Relaxed structures from a DFT study of interstitial Cl in amorphous In2O3

They can include metastable forms and reference structures, such as a clean host or a free molecule. Learned potentials proposed many of the starting structures, and made any amorphous part.

A periodic cell (ClIn72O108, charge -1), relaxed in r2SCAN:
181
Lattice="13.4489 0 0 0 13.4489 0 0 0 13.4489" pbc="T T T"
In 5.078 0.692 0.063
O 9.348 6.728 0.051
O 9.013 3.88 0.229
O 4.088 6.503 0.306
In 5 10.257 0.301
In 2.202 12.575 0.343
In 2.411 7.717 0.415
In 13.242 10.512 0.441
O 9.728 0.624 0.512
O 6.845 1.608 0.575
In 10.642 8.356 0.868
O 12.246 1.724 0.954
O 3.326 0.711 1.146
O 6.991 7.497 1.124
In 8.529 11.896 1.096
In 10.289 2.608 1.249
In 7.925 5.479 1.215
O 6.938 10.483 1.233
In 11.631 13.162 1.228
O 1.359 9.301 1.333
O 3.558 11.382 1.278
O 0.383 12.374 1.49
In 2.123 2.342 1.576
O 1.078 6.457 1.557
O 3.558 3.874 1.662
In 12.71 5.113 1.683
O 4.225 8.832 1.7
O 10.392 11.607 1.935
O 11.562 6.823 2.003
O 12.214 9.493 1.986
In 5.057 6.983 2.118
O 0.705 3.718 2.315
O 6.173 5.08 2.483
In 7.386 1.385 2.623
In 7.493 9.016 2.61
O 9.549 8.707 2.739
O 7.733 12.848 2.743
O 11.342 3.747 2.784
In 13.42 7.939 2.816
In 2.822 10.024 2.764
O 8.911 2.657 2.872
O 8.854 5.646 3.195
O 1.299 1.282 3.277
In 12.798 2.316 3.286
In 4.776 3.725 3.349
In 1.905 5.226 3.274
O 11.946 0.329 3.421
O 3.581 6.426 3.519
In 10.997 10.265 3.474
O 5.61 1.877 3.556
In 0.529 12.776 3.602
O 13.38 5.95 3.801
O 6.371 7.638 3.841
In 10.415 6.964 3.855
O 1.389 8.768 4.115
O 2.095 11.531 4.111
O 2.944 3.532 4.394
In 9.813 3.831 4.351
In 7.019 5.741 4.356
O 11.825 8.478 4.514
O 7.324 10.067 4.461
O 3.921 9.628 4.57
O 12.693 11.275 4.567
In 7.629 12.182 4.754
O 9.789 11.303 4.856
O 5.52 12.493 4.855
O 13.318 3.102 5.234
O 5.505 4.472 5.25
In 2.92 7.674 5.182
In 11.362 12.823 5.242
In 1.783 1.931 5.29
O 7.728 0.783 5.369
O 10.92 5.408 5.382
In 5.704 9.049 5.431
In 5.56 1.008 5.455
In 3.692 11.798 5.508
O 0.274 0.24 5.649
O 10.43 2.228 5.628
O 1.944 5.8 5.633
In 0.836 10.169 5.611
O 8.196 4.63 5.715
O 9.471 7.731 5.707
In 13.229 5.311 5.771
O 3.399 0.556 6.044
In 8.776 9.693 6.056
In 3.538 4.621 6.249
O 4.733 7.315 6.245
In 11.46 8.312 6.592
In 11.989 2.602 6.942
O 2.121 8.724 6.875
O 2.032 11.389 6.919
O 7.864 11.421 6.883
In 9.053 1.239 6.965
In 9.37 5.887 7.003
O 4.779 10.639 6.958
O 2.397 2.941 7.085
In 6.653 3.984 7.111
O 7.115 8.708 7.102
O 10.579 13.044 7.086
O 12.883 6.886 7.157
O 12.979 9.644 7.227
O 5.562 2.09 7.253
In 0.967 13.116 7.511
O 13.01 4.284 7.722
O 10.238 10.009 7.762
O 4.9 4.892 7.867
In 5.734 7.129 8.027
In 3.682 1.488 8.101
O 7.482 5.877 8.146
O 13.375 1.517 8.177
O 8.07 2.837 8.153
In 3.272 9.96 8.246
In 6.481 10.508 8.212
O 10.325 4.545 8.328
O 10.417 7.308 8.262
In 0.873 7.987 8.36
O 10.684 1.8 8.471
In 9.288 11.958 8.461
O 8.105 0.184 8.56
Cl 2.313 5.661 8.66
In 1.025 3.218 8.814
In 11.877 5.74 8.945
In 12.108 10.52 8.912
O 2.334 0.143 8.995
O 5.224 8.961 9.035
O 13.143 12.3 9.072
In 6.78 1.576 9.339
In 9.285 8.612 9.42
In 11.944 0.634 9.671
O 2.946 2.86 9.675
In 9.621 3.077 9.684
O 2.697 8.408 9.656
O 8.212 10.427 9.69
O 4.898 0.974 9.788
O 0.038 6.714 9.821
O 5.873 11.745 9.753
In 4.372 4.486 9.898
O 0.129 9.414 9.972
O 2.781 11.151 10.036
O 5.354 6.432 10.18
O 6.273 3.68 10.278
In 7.345 5.581 10.287
O 10.483 12.531 10.289
O 10.929 9.497 10.388
In 4.221 12.626 10.548
O 0.252 3.865 10.719
O 8.089 7.499 10.743
In 1.187 12.667 10.657
In 4.675 8.27 10.902
O 11.18 6.353 10.956
O -0.001 0.856 11.123
O 8.077 1.659 11.082
O 8.862 4.413 11.065
In 1.28 5.624 11.191
In 12.462 7.986 11.204
In 1.851 9.556 11.214
O 10.944 2.04 11.252
In 7.026 11.224 11.358
In 2.769 2.239 11.634
O 3.135 4.725 11.632
O 2.802 0.084 11.884
In 9.606 0.463 11.859
In 10.501 10.797 11.975
O 1.118 7.494 12.143
O 6.208 9.387 12.083
O 1.168 11.249 12.348
In 12.851 2.536 12.354
In 7.299 3.073 12.412
In 10.29 5.2 12.4
O 3.524 9.102 12.418
O 8.627 12.063 12.39
O 4.665 2.523 12.518
O 5.386 12.271 12.495
In 7.838 8.141 12.733
O 12.019 9.092 12.846
O 11.865 11.959 12.95
O 6.539 4.915 13.001
O 1.385 2.562 13.094
O 9.282 9.572 13.198
O 11.956 4.306 13.308
In 4.461 4.54 13.316

A periodic cell (ClIn72O108, charge -1), relaxed in HSE06:
181
Lattice="13.4489 0 0 0 13.4489 0 0 0 13.4489" pbc="T T T"
In 5.063 0.702 0.048
O 9.35 6.708 0.058
O 9.016 3.877 0.24
In 5.018 10.245 0.307
In 2.204 12.558 0.331
O 4.039 6.471 0.365
In 2.382 7.694 0.402
In 13.259 10.489 0.447
O 9.733 0.614 0.493
O 6.816 1.616 0.58
O 12.225 1.71 0.946
In 10.66 8.329 0.867
O 3.309 0.701 1.116
O 6.993 7.493 1.116
In 8.535 11.919 1.111
In 7.915 5.48 1.22
O 6.966 10.486 1.233
O 3.559 11.362 1.25
In 11.64 13.153 1.224
In 10.284 2.594 1.255
O 1.385 9.291 1.329
O 0.393 12.36 1.493
In 2.115 2.335 1.565
O 1.043 6.463 1.57
O 3.575 3.826 1.663
In 12.702 5.104 1.686
O 4.269 8.848 1.714
O 11.558 6.808 2.028
O 12.225 9.475 1.99
O 10.39 11.625 1.955
In 5.044 6.985 2.131
O 0.707 3.722 2.311
O 6.158 5.091 2.499
In 7.376 1.398 2.609
In 7.495 9.012 2.603
O 9.548 8.699 2.725
O 7.735 12.869 2.748
O 11.346 3.727 2.786
In 13.413 7.924 2.842
In 2.837 10.02 2.756
O 8.922 2.635 2.881
O 8.842 5.643 3.196
O 1.295 1.291 3.268
In 12.807 2.319 3.299
In 1.893 5.226 3.283
O 11.959 0.332 3.44
In 4.77 3.725 3.359
O 3.545 6.445 3.514
In 10.998 10.246 3.459
O 5.642 1.905 3.588
In 0.538 12.782 3.608
O 13.392 5.942 3.828
O 6.376 7.639 3.836
In 10.397 6.969 3.861
O 1.378 8.773 4.123
O 2.104 11.532 4.095
In 9.808 3.842 4.345
O 2.939 3.542 4.4
In 7.007 5.743 4.352
O 11.81 8.475 4.513
O 7.319 10.067 4.454
O 3.912 9.628 4.573
O 12.695 11.284 4.571
In 7.607 12.176 4.749
O 9.785 11.269 4.841
O 5.511 12.497 4.857
O 13.318 3.1 5.24
In 2.909 7.677 5.19
In 11.321 12.783 5.209
In 1.796 1.927 5.288
O 5.49 4.493 5.251
O 7.726 0.751 5.401
O 10.898 5.425 5.373
In 5.695 9.052 5.414
In 5.573 1.003 5.464
In 3.685 11.808 5.505
O 0.347 0.256 5.645
In 0.836 10.172 5.609
O 10.407 2.286 5.659
O 8.179 4.657 5.718
O 1.952 5.803 5.662
O 9.478 7.754 5.72
In 13.236 5.309 5.788
O 3.424 0.567 6.043
In 8.763 9.699 6.062
O 4.723 7.34 6.243
In 3.534 4.615 6.254
In 11.46 8.315 6.589
In 11.996 2.594 6.938
O 2.108 8.73 6.879
O 2.02 11.394 6.904
O 7.861 11.416 6.888
In 9.052 1.25 6.967
In 9.366 5.9 6.999
O 4.763 10.66 6.966
O 10.555 13.062 7.041
O 2.398 2.939 7.085
In 6.644 3.994 7.107
O 7.09 8.725 7.074
O 5.559 2.112 7.237
O 12.871 6.886 7.159
O 12.974 9.637 7.22
In 0.959 13.117 7.512
O 12.997 4.28 7.727
O 10.25 10.04 7.777
O 4.896 4.901 7.867
In 5.728 7.138 8.011
In 3.686 1.489 8.093
O 7.473 5.895 8.132
O 13.363 1.52 8.18
O 8.062 2.849 8.16
In 3.264 9.971 8.232
In 6.472 10.508 8.206
O 10.406 7.332 8.261
O 10.306 4.589 8.354
In 0.876 7.983 8.358
O 10.688 1.814 8.472
In 9.286 11.967 8.452
O 8.123 0.2 8.57
Cl 2.318 5.659 8.676
In 1.027 3.21 8.805
In 11.869 5.763 8.938
In 12.127 10.506 8.912
O 2.314 0.166 8.979
O 5.228 8.954 9.021
O 13.134 12.298 9.067
In 6.792 1.587 9.344
In 9.309 8.634 9.445
O 2.701 8.433 9.636
In 11.934 0.64 9.674
O 4.919 0.939 9.735
O 2.955 2.862 9.677
In 9.627 3.093 9.675
O 8.215 10.428 9.684
O 0.041 6.709 9.807
O 5.867 11.704 9.773
In 4.383 4.493 9.901
O 0.139 9.398 9.973
O 2.785 11.171 10.022
O 5.371 6.444 10.175
O 6.277 3.701 10.281
In 7.361 5.589 10.253
O 10.47 12.559 10.295
O 10.95 9.518 10.403
In 4.236 12.626 10.553
In 1.192 12.682 10.644
O 0.29 3.844 10.72
O 8.114 7.494 10.75
In 4.691 8.281 10.882
O 11.212 6.344 10.971
O 13.42 0.836 11.13
O 8.056 1.661 11.102
O 8.861 4.419 11.064
O 10.931 2.044 11.244
In 1.295 5.611 11.162
In 12.49 7.975 11.212
In 1.874 9.571 11.197
In 7.034 11.216 11.362
In 2.753 2.241 11.627
O 3.154 4.742 11.626
In 9.591 0.465 11.847
O 2.798 0.083 11.862
In 10.504 10.794 11.99
O 1.132 7.463 12.124
O 6.222 9.387 12.091
O 1.171 11.245 12.335
In 12.844 2.531 12.35
In 7.317 3.082 12.427
In 10.291 5.198 12.4
O 3.533 9.074 12.399
O 8.63 12.046 12.4
O 4.633 2.515 12.508
O 5.393 12.29 12.487
In 7.854 8.134 12.736
O 12.052 9.049 12.864
O 11.869 11.913 12.982
O 1.374 2.543 13.087
O 6.52 4.877 13.052
O 9.317 9.533 13.18
O 11.953 4.303 13.308
In 4.448 4.527 13.325
